Relaxed surfaces of SmC3Al4N (P-3m1)

Miller indices refer to the conventional cell with roughly a = 3.4 Å, c = 22.1 Å. A slab's termination, or an adsorbate's site, needn't be the most stable one. Unless it was free, the lattice is the bulk crystal's, which may come from another functional.

A (0001) slab (16 Al, 12 C, 4 N and 4 Sm atoms), relaxed in RPBE:
36
Lattice="3.4356 0 0 0 5.9506 0 0 0 37.8536" pbc="T T F"
Sm 0 0.193 8.07
C 1.718 5.04 9.284
C 0 1.9 9.718
Al 0 3.872 9.983
Al 1.718 1.076 10.274
N 0 4.001 11.955
N 1.718 0.95 12.192
Al 0 2.034 12.355
Al 1.718 4.889 12.476
Al 1.718 0.99 14.288
C 0 1.984 14.457
C 1.718 4.949 14.491
Al 0 3.955 14.683
Al 0 1.914 16.487
Al 1.718 5.015 16.514
C 0 3.963 17.133
C 1.718 0.984 17.304
Sm 1.718 2.978 18.876
Sm 0 5.948 18.977
C 0 1.991 20.55
C 1.718 4.963 20.721
Al 0 3.911 21.34
Al 1.718 1.061 21.366
Al 1.718 4.971 23.17
C 1.718 0.992 23.396
C 0 3.977 23.363
Al 0 1.986 23.566
Al 0 4.037 25.378
Al 1.718 0.941 25.498
N 0 2.026 25.662
N 1.718 4.925 25.899
Al 0 1.9 27.58
Al 1.718 5.054 27.87
C 1.718 1.076 28.136
C 0 3.886 28.57
Sm 1.718 2.782 29.784

A (0001) slab with C added as an adsorbate (32 Al, 25 C, 8 N and 8 Sm atoms), relaxed in RPBE with the first 62 atoms held:
73
Lattice="3.4356 5.9506 0 -3.4356 5.9506 0 0 0 37.8536" pbc="T T F"
Sm 0 0.193 6.82
Sm 0 6.144 6.82
C -1.718 5.04 8.034
C 1.718 5.04 8.034
C 0 1.9 8.468
C 0 7.85 8.468
Al 0 3.872 8.733
Al 0 9.823 8.733
Al -1.718 7.026 9.024
Al 1.718 7.026 9.024
N 0 4.001 10.705
N 0 9.951 10.705
N -1.718 6.9 10.942
N 1.718 6.9 10.942
Al 0 2.034 11.105
Al 0 7.985 11.105
Al -1.718 4.889 11.226
Al 1.718 4.889 11.226
Al -1.718 6.94 13.038
Al 1.718 6.94 13.038
C 0 1.984 13.207
C -1.718 4.949 13.241
C 1.718 4.949 13.241
C 0 7.934 13.207
Al 0 3.955 13.433
Al 0 9.906 13.433
Al 0 1.914 15.237
Al 0 7.864 15.237
Al -1.718 5.015 15.264
Al 1.718 5.015 15.264
C 0 3.963 15.883
C 0 9.914 15.883
C -1.718 6.935 16.054
C 1.718 6.935 16.054
Sm -1.718 2.978 17.626
Sm 1.718 2.978 17.626
Sm 0 5.948 17.727
Sm 0 11.898 17.727
C 0 1.991 19.3
C 0 7.942 19.3
C -1.718 4.963 19.471
C 1.718 4.963 19.471
Al 0 3.911 20.09
Al -1.718 7.012 20.116
Al 1.718 7.012 20.116
Al 0 9.862 20.09
Al -1.718 4.971 21.92
Al 1.718 4.971 21.92
C 0 3.977 22.113
C -1.718 6.942 22.146
C 1.718 6.942 22.146
C 0 9.927 22.113
Al 0 1.986 22.316
Al 0 7.936 22.316
Al 0 4.037 24.128
Al 0 9.987 24.128
Al -1.718 6.892 24.248
Al 1.718 6.892 24.248
N 0 2.026 24.412
N 0 7.976 24.412
N -1.718 4.925 24.649
N 1.718 4.925 24.649
Al 0.035 2.073 26.383
Al -0.035 8.023 26.383
Al -1.718 5.089 26.539
Al 1.718 4.85 26.574
C 1.718 6.85 26.878
C -1.718 7.061 26.925
C -0.001 3.948 27.299
C 0.001 9.898 27.299
C 1.718 7.57 27.979
Sm -1.718 8.641 28.667
Sm -1.718 3.725 29.016

A (0001) slab with C added as an adsorbate (32 Al, 25 C, 8 N and 8 Sm atoms), relaxed in RPBE with the first 62 atoms held:
73
Lattice="3.4356 5.9506 0 -3.4356 5.9506 0 0 0 37.8536" pbc="T T F"
Sm 0 0.193 6.82
Sm 0 6.144 6.82
C -1.718 5.04 8.034
C 1.718 5.04 8.034
C 0 1.9 8.468
C 0 7.85 8.468
Al 0 3.872 8.733
Al 0 9.823 8.733
Al -1.718 7.026 9.024
Al 1.718 7.026 9.024
N 0 4.001 10.705
N 0 9.951 10.705
N -1.718 6.9 10.942
N 1.718 6.9 10.942
Al 0 2.034 11.105
Al 0 7.985 11.105
Al -1.718 4.889 11.226
Al 1.718 4.889 11.226
Al -1.718 6.94 13.038
Al 1.718 6.94 13.038
C 0 1.984 13.207
C -1.718 4.949 13.241
C 1.718 4.949 13.241
C 0 7.934 13.207
Al 0 3.955 13.433
Al 0 9.906 13.433
Al 0 1.914 15.237
Al 0 7.864 15.237
Al -1.718 5.015 15.264
Al 1.718 5.015 15.264
C 0 3.963 15.883
C 0 9.914 15.883
C -1.718 6.935 16.054
C 1.718 6.935 16.054
Sm -1.718 2.978 17.626
Sm 1.718 2.978 17.626
Sm 0 5.948 17.727
Sm 0 11.898 17.727
C 0 1.991 19.3
C 0 7.942 19.3
C -1.718 4.963 19.471
C 1.718 4.963 19.471
Al 0 3.911 20.09
Al -1.718 7.012 20.116
Al 1.718 7.012 20.116
Al 0 9.862 20.09
Al -1.718 4.971 21.92
Al 1.718 4.971 21.92
C 0 3.977 22.113
C -1.718 6.942 22.146
C 1.718 6.942 22.146
C 0 9.927 22.113
Al 0 1.986 22.316
Al 0 7.936 22.316
Al 0 4.037 24.128
Al 0 9.987 24.128
Al -1.718 6.892 24.248
Al 1.718 6.892 24.248
N 0 2.026 24.412
N 0 7.976 24.412
N -1.718 4.925 24.649
N 1.718 4.925 24.649
Al -0.098 2.031 26.325
Al 0.098 7.982 26.325
Al -1.718 4.873 26.58
Al 1.718 5.062 26.605
C -1.718 7.04 26.871
C 1.718 7.045 26.953
C 0.022 3.87 27.256
C -0.022 9.821 27.256
C -1.718 6.369 28.056
Sm -1.718 8.818 28.621
Sm 1.718 8.883 28.651

A (0001) slab (32 Al, 24 C, 8 N and 8 Sm atoms), relaxed in RPBE with the first 62 atoms held:
72
Lattice="3.4356 5.9506 0 -3.4356 5.9506 0 0 0 37.8536" pbc="T T F"
Sm 0 0.193 6.82
Sm 0 6.144 6.82
C -1.718 5.04 8.034
C 1.718 5.04 8.034
C 0 1.9 8.468
C 0 7.85 8.468
Al 0 3.872 8.733
Al 0 9.823 8.733
Al -1.718 7.026 9.024
Al 1.718 7.026 9.024
N 0 4.001 10.705
N 0 9.951 10.705
N -1.718 6.9 10.942
N 1.718 6.9 10.942
Al 0 2.034 11.105
Al 0 7.985 11.105
Al -1.718 4.889 11.226
Al 1.718 4.889 11.226
Al -1.718 6.94 13.038
Al 1.718 6.94 13.038
C 0 1.984 13.207
C -1.718 4.949 13.241
C 1.718 4.949 13.241
C 0 7.934 13.207
Al 0 3.955 13.433
Al 0 9.906 13.433
Al 0 1.914 15.237
Al 0 7.864 15.237
Al -1.718 5.015 15.264
Al 1.718 5.015 15.264
C 0 3.963 15.883
C 0 9.914 15.883
C -1.718 6.935 16.054
C 1.718 6.935 16.054
Sm -1.718 2.978 17.626
Sm 1.718 2.978 17.626
Sm 0 5.948 17.727
Sm 0 11.898 17.727
C 0 1.991 19.3
C 0 7.942 19.3
C -1.718 4.963 19.471
C 1.718 4.963 19.471
Al 0 3.911 20.09
Al -1.718 7.012 20.116
Al 1.718 7.012 20.116
Al 0 9.862 20.09
Al -1.718 4.971 21.92
Al 1.718 4.971 21.92
C 0 3.977 22.113
C -1.718 6.942 22.146
C 1.718 6.942 22.146
C 0 9.927 22.113
Al 0 1.986 22.316
Al 0 7.936 22.316
Al 0 4.037 24.128
Al 0 9.987 24.128
Al -1.718 6.892 24.248
Al 1.718 6.892 24.248
N 0 2.026 24.412
N 0 7.976 24.412
N -1.718 4.925 24.649
N 1.718 4.925 24.649
Al -0.001 1.902 26.33
Al 0.001 7.852 26.33
Al -1.718 5.056 26.618
Al 1.718 5.055 26.62
C -1.718 7.026 26.886
C 1.718 7.026 26.891
C 0 3.887 27.32
C 0 9.838 27.32
Sm -1.718 8.73 28.534
Sm 1.718 8.737 28.536
